Relaxed crystal structures

Zn2PI (P-4m2), relaxed in r2SCAN:
{"group": "P-4m2", "cell": {"a": 4.099, "c": 6.053}, "sites": [["Zn", "2g", 0, 0.5, 0.1748], ["P", "1a", 0, 0, 0], ["I", "1c", 0.5, 0.5, 0.5]]}

Cd2PI (Pmc21), relaxed in r2SCAN:
{"group": "Pmc2_1", "cell": {"a": 4.515, "b": 7.69, "c": 7.353}, "sites": [["Cd", "2a", 0, 0.4292, 0.331], ["Cd", "2b", 0.5, 0.8164, 0.4546], ["P", "2a", 0, 0.3059, 0.0214], ["I", "2b", 0.5, 0.8026, 0.0244]]}

Zn4P5I (I-4), relaxed in r2SCAN:
{"group": "I-4", "cell": {"a": 8.671, "c": 5.546}, "sites": [["Zn", "8g", 0.2365, 0.3809, 0.0273], ["P", "2a", 0, 0, 0], ["P", "8g", 0.0885, 0.1907, 0.2248], ["I", "2d", 0, 0.5, 0.75]]}

Cd4P5I (I-4), relaxed in r2SCAN:
{"group": "I-4", "cell": {"a": 9.185, "c": 5.938}, "sites": [["Cd", "8g", 0.2439, 0.3749, 0.0214], ["P", "2a", 0, 0, 0], ["P", "8g", 0.0776, 0.1837, 0.2047], ["I", "2d", 0, 0.5, 0.75]]}

Cd2PI (P-42c), relaxed in r2SCAN:
{"group": "P-42c", "cell": {"a": 6.386, "c": 12.577}, "sites": [["Cd", "8n", 0.2545, 0.1688, 0.1234], ["P", "2e", 0, 0, 0], ["P", "2b", 0.5, 0, 0.25], ["I", "2f", 0.5, 0.5, 0], ["I", "2d", 0, 0.5, 0.25]]}
